Relaxed structures: Fm-3m TiC(100) on Pnma NiSi(111)

8 cells of TiC(100) on 2 of NiSi(111), with [01-1] along [1-10]; the film is strained by +3.4% and −1.9% in the plane and −0.1% along its normal. The learned potential PET-MAD placed the film on the substrate, for up to three pairs of terminations. DFT then relaxed up to 6 Å on each side of the interface, with the rest of the substrate held and the rest of the film rigid, and the same atoms of each slab alone.

The interface (48 C, 40 Ni, 40 Si and 48 Ti atoms), relaxed in r2SCAN+rVV10:
176
Lattice="6.0976 0 0 2.4637 12.4527 0 0 0 38.4" pbc="T T F"
Si 3.081 2.707 7.352
Si 7.362 8.934 7.352
Si 0.781 0.235 7.532
Ni 4.714 1.145 7.544
Si 1.303 5.717 7.521
Si 5.062 6.461 7.532
Ni 2.897 7.371 7.544
Si 5.584 11.944 7.521
Ni 3.524 4.868 7.793
Ni 7.805 11.094 7.793
Si 5.37 3.432 7.923
Si 3.553 9.659 7.923
Ni 1.428 3.71 8.66
Ni 5.708 9.936 8.66
Ni 2.388 1.226 8.98
Ni 6.668 7.452 8.98
Si 4.646 1.576 9.724
Si 2.829 7.802 9.724
Ni 0.241 0.023 9.892
Ni 4.521 6.249 9.892
Si 3.125 4.47 10.039
Si 7.406 10.696 10.039
Si 6.778 5.456 10.074
Si 4.961 11.682 10.074
Ni 5.377 3.718 10.29
Ni 3.56 9.944 10.29
Si 0.983 2.192 10.437
Si 5.264 8.418 10.437
Ni 3.217 2.489 11.21
Ni 7.498 8.715 11.21
Ni 4.185 0.007 11.445
Ni 2.368 6.234 11.445
Si 0.335 0.31 12.172
Si 4.616 6.536 12.172
Ni 6.324 5.009 12.383
Ni 4.508 11.235 12.383
Si 4.916 3.246 12.526
Si 3.099 9.472 12.526
Si 2.475 4.249 12.586
Si 6.756 10.476 12.586
Ni 1.067 2.486 12.729
Ni 5.347 8.712 12.729
Si 2.776 0.959 12.94
Si 7.056 7.185 12.94
Ni 3.204 7.474 13.626
Ni 5.044 1.304 13.711
Ni 4.206 5.003 13.91
Ni 2.323 11.259 13.943
Si 4.613 11.605 14.604
Si 6.43 5.242 14.726
Ni 2.107 3.814 14.924
Ni 6.252 10.06 14.925
Si 2.418 9.224 14.957
Ni 2.869 1.292 15.145
Si 0.618 2.125 15.083
Si 4.86 8.228 15.099
Ni 7.13 7.479 15.171
Si 4.279 3.075 15.26
Si 2.831 6.004 15.401
Si 7.03 12.257 15.588
Ni 0.735 0.097 16.078
Ni 5.076 6.207 16.202
Ni 4.051 10.107 16.294
Ni 5.962 3.721 16.665
Si 2.31 4.206 17.229
Ni 2.13 8.85 17.159
Si 6.019 10.476 17.273
Si 2.556 1.189 17.377
Si 6.761 7.127 17.387
Si 5.865 1.559 17.53
Ni 2.929 6.488 17.567
Si 2.334 11.021 17.553
Si 4.55 5.1 18.299
Si 4.096 8.569 18.34
Ni 6.746 12.383 18.332
Ni 4.043 2.773 18.388
Ni 4.209 11.762 18.398
Ni 6.86 5.28 18.521
Ni 1.342 2.702 18.573
Ni 6.399 8.838 18.661
C 4.057 5.668 20.188
C 3.869 8.809 20.234
C 4.194 2.595 20.341
Ti 2.41 7.252 20.308
Ti 2.277 10.39 20.326
C 3.787 11.91 20.288
C 6.817 11.967 20.286
Ti 2.743 1.043 20.376
Ti 5.794 1.049 20.353
C 1.154 2.571 20.413
Ti 2.613 4.141 20.404
C 7.09 5.663 20.367
Ti 5.508 7.179 20.415
C 6.941 8.812 20.402
Ti 5.335 10.405 20.43
Ti 5.658 4.077 20.456
C 2.457 7.246 22.423
C 2.302 10.37 22.428
C 2.743 1.022 22.463
C 5.791 1.017 22.457
Ti 1.152 2.564 22.502
Ti 4.19 2.574 22.495
C 2.606 4.144 22.471
C 5.642 4.129 22.5
Ti 4.048 5.685 22.507
Ti 7.106 5.682 22.487
C 5.487 7.237 22.454
Ti 3.89 8.797 22.46
Ti 6.953 8.807 22.486
C 5.344 10.368 22.457
Ti 3.749 11.921 22.471
Ti 6.808 11.936 22.476
Ti 2.739 1.02 24.621
Ti 5.789 1.019 24.622
C 1.146 2.577 24.632
C 4.193 2.576 24.626
Ti 2.593 4.133 24.627
Ti 5.648 4.133 24.627
C 4.044 5.696 24.612
C 7.096 5.696 24.625
Ti 2.447 7.252 24.617
Ti 5.499 7.253 24.623
C 3.897 8.807 24.604
C 6.947 8.806 24.621
Ti 2.301 10.363 24.612
Ti 5.347 10.361 24.62
C 3.754 11.915 24.612
C 6.804 11.916 24.611
C 2.741 1.02 26.78
C 5.79 1.02 26.78
Ti 1.142 2.581 26.771
Ti 4.191 2.581 26.771
C 2.595 4.133 26.78
C 5.644 4.133 26.78
Ti 4.045 5.694 26.771
Ti 7.093 5.694 26.771
C 2.449 7.247 26.78
C 5.498 7.247 26.78
Ti 3.898 8.807 26.771
Ti 6.947 8.807 26.771
C 2.303 10.36 26.78
C 5.351 10.36 26.78
Ti 3.752 11.92 26.771
Ti 6.801 11.92 26.771
Ti 2.74 1.023 28.911
Ti 5.789 1.023 28.911
C 1.142 2.578 28.927
C 4.191 2.578 28.927
Ti 2.594 4.136 28.911
Ti 5.643 4.136 28.911
C 4.045 5.691 28.927
C 7.093 5.691 28.927
Ti 2.448 7.249 28.911
Ti 5.496 7.249 28.911
C 3.898 8.804 28.927
C 6.947 8.804 28.927
Ti 2.301 10.362 28.911
Ti 5.35 10.362 28.911
C 3.752 11.918 28.927
C 6.801 11.918 28.927
Ti 1.142 2.579 30.995
Ti 4.191 2.579 30.995
Ti 4.045 5.692 30.995
Ti 7.094 5.692 30.995
Ti 3.898 8.805 30.995
Ti 6.947 8.805 30.995
Ti 3.752 11.918 30.995
Ti 6.801 11.918 30.995
C 2.741 1.022 31.093
C 5.789 1.022 31.093
C 2.594 4.135 31.093
C 5.643 4.135 31.093
C 2.448 7.248 31.093
C 5.497 7.248 31.093
C 2.302 10.361 31.093
C 5.351 10.361 31.093

The strained slab of Fm-3m TiC(100) alone (48 C and 48 Ti atoms), relaxed in r2SCAN+rVV10:
96
Lattice="6.0976 0 0 2.4637 12.4527 0 0 0 24" pbc="T T F"
C 1.13 2.588 6.592
C 4.179 2.588 6.592
C 4.032 5.701 6.592
C 7.081 5.702 6.592
C 3.886 8.815 6.592
C 6.935 8.815 6.592
C 3.74 11.928 6.592
C 6.789 11.928 6.592
Ti 2.727 1.032 6.691
Ti 5.776 1.032 6.691
Ti 2.581 4.145 6.691
Ti 5.63 4.145 6.691
Ti 2.435 7.258 6.691
Ti 5.484 7.258 6.691
Ti 2.288 10.371 6.691
Ti 5.337 10.371 6.691
C 2.727 1.032 8.758
C 5.776 1.032 8.758
Ti 1.13 2.588 8.787
Ti 4.179 2.588 8.787
C 2.581 4.145 8.758
C 5.63 4.145 8.758
Ti 4.032 5.702 8.787
Ti 7.081 5.702 8.787
C 2.435 7.258 8.758
C 5.484 7.258 8.758
Ti 3.886 8.815 8.787
Ti 6.935 8.815 8.787
C 2.289 10.371 8.758
C 5.338 10.371 8.758
Ti 3.74 11.928 8.787
Ti 6.789 11.928 8.787
Ti 2.728 1.032 10.928
Ti 5.776 1.032 10.928
C 1.13 2.588 10.912
C 4.179 2.588 10.912
Ti 2.581 4.145 10.928
Ti 5.63 4.145 10.928
C 4.032 5.701 10.912
C 7.081 5.701 10.912
Ti 2.435 7.258 10.928
Ti 5.484 7.258 10.928
C 3.886 8.815 10.912
C 6.935 8.815 10.912
Ti 2.289 10.371 10.928
Ti 5.338 10.371 10.928
C 3.74 11.928 10.912
C 6.789 11.928 10.912
C 2.729 1.029 13.083
C 5.778 1.029 13.083
Ti 1.129 2.59 13.075
Ti 4.178 2.59 13.075
C 2.583 4.142 13.083
C 5.631 4.142 13.083
Ti 4.032 5.703 13.075
Ti 7.081 5.703 13.075
C 2.436 7.256 13.083
C 5.485 7.256 13.083
Ti 3.886 8.816 13.075
Ti 6.935 8.816 13.075
C 2.29 10.369 13.083
C 5.339 10.369 13.083
Ti 3.74 11.93 13.075
Ti 6.788 11.93 13.075
Ti 2.728 1.032 15.215
Ti 5.776 1.032 15.215
C 1.129 2.587 15.231
C 4.178 2.587 15.231
Ti 2.581 4.145 15.215
Ti 5.63 4.145 15.215
C 4.032 5.7 15.231
C 7.081 5.7 15.231
Ti 2.435 7.258 15.215
Ti 5.484 7.258 15.215
C 3.886 8.813 15.231
C 6.934 8.813 15.231
Ti 2.289 10.371 15.215
Ti 5.338 10.371 15.215
C 3.74 11.927 15.231
C 6.788 11.927 15.231
Ti 1.13 2.588 17.299
Ti 4.178 2.588 17.299
Ti 4.032 5.701 17.299
Ti 7.081 5.701 17.299
Ti 3.886 8.814 17.299
Ti 6.935 8.814 17.299
Ti 3.74 11.927 17.299
Ti 6.788 11.927 17.299
C 2.728 1.031 17.397
C 5.777 1.031 17.397
C 2.582 4.144 17.397
C 5.63 4.144 17.397
C 2.435 7.257 17.397
C 5.484 7.257 17.397
C 2.289 10.37 17.397
C 5.338 10.37 17.397

The interface (48 C, 40 Ni, 40 Si and 48 Ti atoms), relaxed in r2SCAN+rVV10:
176
Lattice="6.0976 0 0 2.4637 12.4527 0 0 0 38.4" pbc="T T F"
Ni 2.74 0.942 7.321
Ni 7.02 7.168 7.321
Si 4.907 1.406 7.611
Si 3.09 7.633 7.611
Si 6.986 5.046 7.797
Si 5.169 11.272 7.797
Si 3.219 4.424 7.94
Ni 4.796 6.068 7.93
Si 7.499 10.65 7.94
Ni 2.979 12.294 7.93
Ni 5.401 3.553 8.192
Ni 3.584 9.779 8.192
Si 1.106 2.139 8.267
Si 5.387 8.365 8.267
Ni 3.313 2.45 9.129
Ni 7.594 8.677 9.129
Ni 2.422 6.186 9.338
Ni 6.703 12.412 9.338
Si 0.356 0.308 10.089
Si 4.637 6.534 10.089
Ni 6.357 5 10.236
Ni 4.54 11.226 10.236
Si 4.959 3.247 10.447
Si 3.142 9.473 10.447
Si 2.502 4.207 10.451
Si 6.783 10.433 10.451
Ni 1.093 2.459 10.619
Ni 5.373 8.685 10.619
Si 2.802 0.918 10.809
Si 7.083 7.145 10.809
Ni 5.034 1.245 11.563
Ni 3.217 7.471 11.563
Ni 4.192 4.991 11.826
Ni 2.376 11.217 11.826
Si 6.433 5.287 12.534
Si 4.616 11.514 12.534
Ni 2.044 3.76 12.745
Ni 6.324 9.986 12.745
Si 0.635 1.997 12.888
Si 4.292 3 12.948
Si 4.916 8.223 12.888
Si 2.475 9.226 12.948
Ni 2.884 1.237 13.091
Ni 7.164 7.463 13.091
Si 2.776 5.936 13.302
Si 7.056 12.162 13.302
Ni 0.766 0.015 14.004
Ni 5.034 6.271 14.041
Ni 4.202 9.973 14.228
Ni 5.996 3.781 14.264
Si 2.128 4.051 15.052
Ni 3.861 2.519 15.226
Ni 2.037 8.784 15.203
Si 6.328 10.338 15.218
Si 6.17 1.774 15.364
Si 6.682 7.075 15.441
Si 2.468 0.703 15.452
Ni 2.851 6.288 15.478
Ni 4.706 0.014 15.608
Si 4.258 8.043 15.564
Si 4.585 4.751 15.738
Si 2.852 10.958 15.678
Ni 6.887 5.098 16.578
Ni 1.744 2.502 16.799
Ni 5.934 8.707 16.928
Ni 5.131 11.477 17.05
Ni 5.663 1.516 17.544
Si 3.987 2.912 17.451
Si 2.109 9.077 17.486
Si 2.555 5.955 17.694
Ni 2.559 11.418 17.758
Ni 4.694 5.115 17.934
Si 6.387 3.592 18.3
Si 6.266 6.816 18.302
Ni 3.964 7.614 18.26
Si 4.248 0.098 18.443
Si 1.49 0.644 18.361
Si 4.241 9.912 18.479
Ni 2.537 3.905 18.695
Ni 6.632 10.232 18.659
C 0.995 3.784 20.11
C 3.968 3.829 20.247
C 6.884 6.926 20.168
C 1.203 0.677 20.27
C 4.212 0.656 20.319
C 3.872 6.992 20.318
C 3.776 10.041 20.345
Ti 5.611 2.21 20.425
Ti 5.432 5.379 20.443
Ti 2.302 8.493 20.395
Ti 8.293 11.543 20.449
Ti 2.617 2.184 20.483
Ti 2.433 5.48 20.465
Ti 5.359 8.492 20.479
C 6.823 10.017 20.485
Ti 5.245 11.564 20.523
C 2.592 2.247 22.501
C 5.648 2.246 22.474
Ti 0.975 3.809 22.529
Ti 4.021 3.813 22.534
C 2.424 5.375 22.498
C 5.485 5.355 22.484
Ti 3.881 6.948 22.549
C 2.301 8.465 22.494
C 5.352 8.463 22.528
C 5.213 11.589 22.539
C 8.278 11.586 22.513
Ti 1.149 0.686 22.558
Ti 4.213 0.676 22.559
Ti 6.931 6.919 22.563
Ti 3.763 10.026 22.562
Ti 6.824 10.013 22.552
C 0.99 3.805 24.643
C 4.036 3.808 24.648
C 1.146 0.697 24.662
C 4.197 0.692 24.663
Ti 2.59 2.249 24.678
Ti 5.64 2.251 24.678
Ti 2.444 5.358 24.679
Ti 5.49 5.358 24.682
C 3.893 6.916 24.662
C 6.94 6.915 24.652
Ti 2.303 8.475 24.68
Ti 5.352 8.473 24.684
C 3.754 10.028 24.667
C 6.806 10.031 24.687
Ti 5.213 11.583 24.686
Ti 8.256 11.584 24.685
Ti 1.141 0.693 26.822
Ti 4.189 0.693 26.822
C 2.594 2.245 26.831
C 5.643 2.245 26.831
Ti 0.994 3.806 26.822
Ti 4.043 3.806 26.822
C 2.447 5.359 26.831
C 5.496 5.359 26.831
Ti 3.897 6.919 26.822
Ti 6.946 6.919 26.822
C 2.301 8.472 26.831
C 5.35 8.472 26.831
Ti 3.751 10.033 26.822
Ti 6.799 10.033 26.822
C 5.204 11.585 26.831
C 8.252 11.585 26.831
C 1.141 0.69 28.978
C 4.189 0.69 28.978
Ti 2.592 2.248 28.962
Ti 5.641 2.248 28.962
C 0.994 3.803 28.978
C 4.043 3.803 28.978
Ti 2.446 5.361 28.962
Ti 5.495 5.361 28.962
C 3.897 6.916 28.978
C 6.946 6.916 28.978
Ti 2.3 8.474 28.962
Ti 5.349 8.474 28.962
C 3.751 10.03 28.978
C 6.799 10.03 28.978
Ti 5.202 11.587 28.962
Ti 8.251 11.587 28.962
Ti 1.141 0.691 31.046
Ti 4.19 0.691 31.046
Ti 0.995 3.804 31.046
Ti 4.043 3.804 31.046
Ti 3.897 6.917 31.046
Ti 6.946 6.917 31.046
Ti 3.751 10.03 31.046
Ti 6.8 10.03 31.046
C 2.593 2.247 31.144
C 5.642 2.247 31.144
C 2.447 5.36 31.144
C 5.495 5.36 31.144
C 2.3 8.473 31.144
C 5.349 8.473 31.144
C 5.203 11.586 31.144
C 8.252 11.586 31.144

The interface (48 C, 40 Ni, 40 Si and 48 Ti atoms), relaxed in r2SCAN+rVV10:
176
Lattice="6.0976 0 0 2.4637 12.4527 0 0 0 38.4" pbc="T T F"
Ni 1.601 3.507 7.156
Ni 5.882 9.733 7.156
Ni 2.669 1.095 7.553
Ni 6.949 7.321 7.553
Si 4.823 1.474 7.916
Si 3.006 7.7 7.916
Si 6.86 5.252 8.216
Si 5.043 11.479 8.216
Si 3.239 4.412 8.271
Ni 4.702 6.112 8.284
Si 7.52 10.638 8.271
Ni 2.885 12.338 8.284
Ni 5.396 3.598 8.572
Ni 3.579 9.825 8.572
Si 1.026 2.068 8.708
Si 5.306 8.295 8.708
Ni 3.312 2.448 9.509
Ni 7.593 8.675 9.509
Ni 2.393 6.184 9.637
Ni 6.674 12.41 9.637
Si 0.337 0.284 10.474
Si 4.617 6.51 10.474
Ni 6.358 5.004 10.613
Ni 4.541 11.231 10.613
Si 4.96 3.248 10.809
Si 2.504 4.221 10.802
Si 3.143 9.474 10.809
Si 6.785 10.447 10.802
Ni 1.095 2.46 10.982
Ni 5.375 8.687 10.982
Si 2.808 0.916 11.172
Si 7.089 7.143 11.172
Ni 5.029 1.247 11.928
Ni 3.212 7.473 11.928
Ni 4.19 4.987 12.196
Ni 2.373 11.213 12.196
Si 6.433 5.287 12.901
Si 4.616 11.514 12.901
Ni 2.044 3.76 13.113
Ni 6.324 9.986 13.113
Si 0.635 1.997 13.256
Si 4.292 3 13.315
Si 4.916 8.223 13.256
Si 2.475 9.226 13.315
Ni 2.884 1.237 13.458
Si 2.735 5.902 13.549
Ni 7.164 7.463 13.458
Si 7.051 12.156 13.735
Ni 0.785 0.022 14.389
Ni 5.009 6.286 14.429
Ni 5.957 3.812 14.642
Ni 4.197 9.966 14.595
Si 2.133 4.062 15.403
Ni 1.982 8.834 15.467
Si 6.303 10.333 15.623
Si 6.187 1.803 15.688
Ni 3.903 2.564 15.725
Ni 2.682 6.374 15.673
Si 6.591 7.204 15.845
Si 2.484 0.708 15.852
Ni 4.682 0.053 16.007
Si 4.126 8.033 16.006
Si 2.753 10.911 15.978
Si 4.494 4.808 16.149
Ni 6.84 5.155 16.89
Ni 1.811 2.555 17.175
Ni 5.781 8.815 17.361
Ni 5.158 11.44 17.572
Ni 5.652 1.704 17.815
Si 2.676 5.901 17.813
Ni 2.504 11.554 18.002
Si 3.852 2.99 18.215
Ni 4.686 5.043 18.379
Si 6.308 6.842 18.533
Si 1.478 0.706 18.586
Si 6.619 3.691 18.623
Ni 4.039 7.494 18.627
Si 3.799 9.795 18.634
Si 4.265 0.277 18.669
Si 6.961 10.153 18.672
C 4.065 3.803 20.156
C 1.024 3.785 20.422
C 6.954 6.886 20.37
C 4.25 0.617 20.532
C 1.238 0.692 20.472
Ti 2.522 5.382 20.511
C 3.93 6.954 20.535
C 3.825 10.005 20.525
C 6.865 9.996 20.531
Ti 2.631 2.247 20.59
Ti 5.662 2.175 20.597
Ti 2.369 8.428 20.605
Ti 5.266 11.537 20.636
Ti 8.333 11.541 20.641
Ti 5.554 5.358 20.653
Ti 5.408 8.461 20.655
C 2.647 2.238 22.634
C 5.687 2.222 22.639
C 2.499 5.326 22.608
Ti 1.203 0.667 22.699
Ti 4.243 0.663 22.697
Ti 1.037 3.782 22.673
Ti 4.082 3.781 22.722
C 5.543 5.322 22.667
Ti 3.938 6.884 22.685
Ti 7.002 6.884 22.713
C 2.347 8.435 22.652
C 5.41 8.44 22.677
Ti 3.808 10 22.716
Ti 6.863 9.991 22.715
C 5.258 11.559 22.672
C 8.32 11.555 22.67
C 1.195 0.668 24.811
C 4.245 0.66 24.82
Ti 2.639 2.218 24.83
Ti 5.694 2.216 24.831
C 1.044 3.774 24.807
C 4.091 3.776 24.796
Ti 2.495 5.329 24.829
Ti 5.548 5.328 24.839
C 3.946 6.885 24.819
C 6.996 6.882 24.806
Ti 2.358 8.44 24.836
Ti 5.4 8.438 24.838
C 3.804 9.996 24.822
C 6.855 10.003 24.826
Ti 5.259 11.557 24.834
Ti 8.302 11.56 24.84
Ti 1.192 0.662 26.974
Ti 4.241 0.662 26.974
C 2.645 2.214 26.982
C 5.694 2.214 26.982
Ti 1.046 3.775 26.974
Ti 4.095 3.775 26.974
C 2.499 5.328 26.982
C 5.548 5.328 26.982
Ti 3.948 6.888 26.974
Ti 6.997 6.888 26.974
C 2.353 8.441 26.982
C 5.401 8.441 26.982
Ti 3.802 10.002 26.974
Ti 6.851 10.002 26.974
C 5.255 11.554 26.982
C 8.304 11.554 26.982
C 1.192 0.659 29.13
C 4.241 0.659 29.13
Ti 2.644 2.217 29.113
Ti 5.693 2.217 29.113
C 1.046 3.772 29.13
C 4.095 3.772 29.13
Ti 2.498 5.33 29.113
Ti 5.546 5.33 29.113
C 3.948 6.885 29.13
C 6.997 6.885 29.13
Ti 2.351 8.443 29.113
Ti 5.4 8.443 29.113
C 3.802 9.999 29.13
C 6.851 9.999 29.13
Ti 5.254 11.556 29.113
Ti 8.303 11.556 29.113
Ti 1.192 0.66 31.197
Ti 4.241 0.66 31.197
Ti 1.046 3.773 31.197
Ti 4.095 3.773 31.197
Ti 3.949 6.886 31.197
Ti 6.997 6.886 31.197
Ti 3.802 9.999 31.197
Ti 6.851 9.999 31.197
C 2.644 2.216 31.295
C 5.693 2.216 31.295
C 2.498 5.329 31.295
C 5.547 5.329 31.295
C 2.352 8.442 31.295
C 5.401 8.442 31.295
C 5.254 11.555 31.295
C 8.303 11.555 31.295
